Relaxed structures: P42/mnm CrO2(100) on P63/mcm Ti5Si3(10-10)

3 cells of CrO2(100) on 1 of Ti5Si3(10-10), with [01-1] along [0001]; the film is strained by +3.4% and −4.7% in the plane and +0.7% along its normal. The learned potential PET-MAD placed the film on the substrate, for up to three pairs of terminations. DFT then relaxed up to 6 Å on each side of the interface, with the rest of the substrate held and the rest of the film rigid, and the same atoms of each slab alone.

The interface (18 Cr, 36 O, 12 Si and 20 Ti atoms), relaxed in r2SCAN+rVV10:
86
Lattice="5.1035 0 0 0 7.44 0 0 0 38.4" pbc="T T F"
Si 1.265 2.916 6.599
Si 3.837 4.53 6.6
Ti 3.82 1.917 6.703
Ti 1.281 5.529 6.702
Ti 1.275 0.944 8.182
Ti 3.829 6.496 8.182
Ti 2.552 3.721 8.743
Ti 0 3.72 8.751
Si 3.826 1.449 9.133
Si 1.276 5.991 9.132
Si 1.278 2.254 10.508
Si 3.828 5.185 10.509
Ti 0 0 10.9
Ti 2.552 0 10.899
Ti 3.828 2.79 11.417
Ti 1.276 4.65 11.417
Si 3.823 0.799 13.03
Ti 1.271 1.854 13.04
Ti 3.837 5.587 13.04
Si 1.285 6.643 13.031
Ti 1.298 4.612 14.546
Ti 3.819 2.824 14.553
Ti -0.001 0 15.191
Ti 2.554 0.006 15.195
Si 1.247 2.276 15.547
Si 3.867 5.165 15.554
Si 3.837 1.544 16.841
Si 1.282 5.9 16.824
Ti 0.021 3.717 17.423
Ti 2.564 3.744 17.377
Ti 1.144 1.044 17.83
Ti 3.93 6.459 17.812
O 1.482 2.755 18.762
O 3.77 4.64 18.823
O 0.085 7.274 19.087
Cr 3.226 3.062 20.221
Cr 4.994 5.458 20.271
Cr 1.559 0.419 20.429
O 3.14 1.286 20.817
O 1.536 6.119 20.847
O 4.842 3.712 20.903
O 0.548 1.328 21.533
O 2.256 3.789 21.546
O 3.985 6.273 21.525
Cr 4.109 0.573 22.438
Cr 0.713 3.052 22.459
Cr 2.462 5.491 22.473
O 4.248 2.311 23.233
O 0.869 4.798 23.236
O 2.546 7.257 23.213
O 1.721 2.296 23.796
O 3.44 4.77 23.807
O 0.006 7.267 23.797
Cr 1.549 0.569 24.646
Cr 3.262 3.037 24.664
Cr 4.968 5.533 24.658
O 3.094 1.322 25.517
O 4.795 3.802 25.517
O 1.393 6.282 25.517
O 0.542 1.322 25.984
O 2.244 3.802 25.984
O 3.945 6.282 25.984
Cr 4.124 0.572 26.86
Cr 0.721 3.052 26.86
Cr 2.423 5.532 26.86
O 4.303 2.301 27.735
O 0.9 4.781 27.735
O 2.602 7.261 27.735
O 1.751 2.301 28.203
O 3.452 4.781 28.203
O 0.05 7.261 28.203
Cr 1.572 0.572 29.078
Cr 3.273 3.052 29.078
Cr 4.974 5.532 29.078
O 3.094 1.322 29.954
O 4.795 3.802 29.954
O 1.393 6.282 29.954
O 0.542 1.322 30.421
O 2.244 3.802 30.421
O 3.945 6.282 30.421
Cr 4.124 0.572 31.297
Cr 0.721 3.052 31.297
Cr 2.423 5.532 31.297
O 4.303 2.301 32.172
O 0.9 4.781 32.172
O 2.602 7.261 32.172

The strained slab of P42/mnm CrO2(100) alone (18 Cr and 36 O atoms), relaxed in r2SCAN+rVV10:
54
Lattice="5.1035 0 0 0 7.44 0 0 0 25.92" pbc="T T F"
O 2.245 2.069 6.551
O 3.946 4.549 6.551
O 0.543 7.029 6.551
Cr 1.844 0.507 7.43
Cr 3.545 2.987 7.43
Cr 0.143 5.467 7.43
O 3.56 1.095 8.159
O 0.158 3.575 8.159
O 1.859 6.055 8.159
O 0.961 1.147 8.819
O 2.662 3.627 8.819
O 4.363 6.107 8.819
Cr 4.454 0.437 9.64
Cr 1.052 2.917 9.64
Cr 2.753 5.397 9.64
O 4.604 2.179 10.446
O 1.202 4.659 10.446
O 2.903 7.139 10.446
O 2.053 2.178 11.021
O 3.754 4.658 11.021
O 0.352 7.138 11.021
Cr 1.896 0.443 11.861
Cr 3.598 2.922 11.861
Cr 0.195 5.403 11.861
O 3.433 1.197 12.726
O 0.03 3.677 12.726
O 1.732 6.157 12.726
O 0.881 1.197 13.194
O 2.582 3.677 13.194
O 4.283 6.157 13.194
Cr 4.462 0.446 14.069
Cr 1.06 2.926 14.069
Cr 2.761 5.406 14.069
O 4.641 2.176 14.945
O 1.239 4.656 14.945
O 2.94 7.136 14.945
O 2.09 2.176 15.412
O 3.791 4.656 15.412
O 0.389 7.136 15.412
Cr 1.911 0.446 16.288
Cr 3.612 2.926 16.288
Cr 0.209 5.406 16.288
O 3.433 1.197 17.163
O 0.03 3.677 17.163
O 1.732 6.157 17.163
O 0.881 1.197 17.631
O 2.582 3.677 17.631
O 4.283 6.157 17.631
Cr 4.462 0.446 18.506
Cr 1.06 2.926 18.506
Cr 2.761 5.406 18.506
O 4.641 2.176 19.382
O 1.239 4.656 19.382
O 2.94 7.136 19.382

The interface (18 Cr, 36 O, 12 Si and 20 Ti atoms), relaxed in r2SCAN+rVV10:
86
Lattice="5.1035 0 0 0 7.44 0 0 0 38.4" pbc="T T F"
Si 1.276 2.251 6.54
Si 3.826 5.204 6.539
Ti 0 0.006 6.909
Ti 2.55 0.009 6.911
Ti 3.833 2.777 7.398
Ti 1.278 4.681 7.382
Si 3.83 0.818 9.043
Si 1.274 6.625 9.041
Ti 1.277 1.898 9.078
Ti 3.825 5.544 9.078
Ti 3.826 2.793 10.658
Ti 1.274 4.647 10.655
Ti 0.001 0 11.185
Ti 2.552 0.001 11.184
Si 1.276 2.261 11.566
Si 3.828 5.179 11.566
Si 3.828 1.459 12.956
Si 1.276 5.981 12.956
Ti 5.098 3.721 13.296
Ti 2.541 3.717 13.42
Ti 1.266 0.931 13.853
Ti 3.848 6.507 13.854
Ti 3.757 1.778 15.493
Si 1.112 2.906 15.494
Si 3.981 4.514 15.482
Ti 1.347 5.594 15.463
Ti 1.07 1.058 17.235
Ti 3.735 6.445 17.323
Ti 2.503 3.791 17.446
Ti 0.017 3.67 17.792
Si 1.092 6.109 17.837
Si 3.558 1.621 17.994
O 0.006 1.744 18.866
O 1.569 4.159 19.075
O 3.422 6.642 19.108
Cr 5.062 7.309 20.045
Cr 1.678 2.387 20.078
Cr 3.297 4.926 20.113
O 1.538 0.63 20.73
O 3.259 3.138 20.726
O 4.902 5.562 20.75
O 4.051 0.662 21.375
O 0.659 3.124 21.415
O 2.301 5.628 21.419
Cr 4.204 2.388 22.253
Cr 0.771 4.868 22.282
Cr 2.48 7.381 22.25
O 2.619 1.677 23.048
O 4.313 4.137 23.06
O 0.906 6.633 23.06
O 0.072 1.662 23.621
O 1.769 4.146 23.631
O 3.467 6.627 23.614
Cr 1.615 2.408 24.473
Cr 3.313 4.892 24.472
Cr 5.013 7.367 24.468
O 1.446 0.685 25.335
O 3.147 3.165 25.335
O 4.848 5.645 25.335
O 3.998 0.685 25.802
O 0.595 3.165 25.802
O 2.296 5.645 25.802
Cr 4.177 2.414 26.678
Cr 0.774 4.894 26.678
Cr 2.475 7.374 26.678
O 2.655 1.664 27.553
O 4.356 4.144 27.553
O 0.953 6.624 27.553
O 0.103 1.664 28.02
O 1.804 4.144 28.02
O 3.505 6.624 28.02
Cr 1.625 2.414 28.896
Cr 3.326 4.894 28.896
Cr 5.027 7.374 28.896
O 1.446 0.685 29.772
O 3.147 3.165 29.772
O 4.848 5.645 29.772
O 3.998 0.685 30.239
O 0.595 3.165 30.239
O 2.296 5.645 30.239
Cr 4.177 2.414 31.115
Cr 0.774 4.894 31.115
Cr 2.475 7.374 31.115
O 2.655 1.664 31.991
O 4.356 4.144 31.991
O 0.953 6.624 31.991
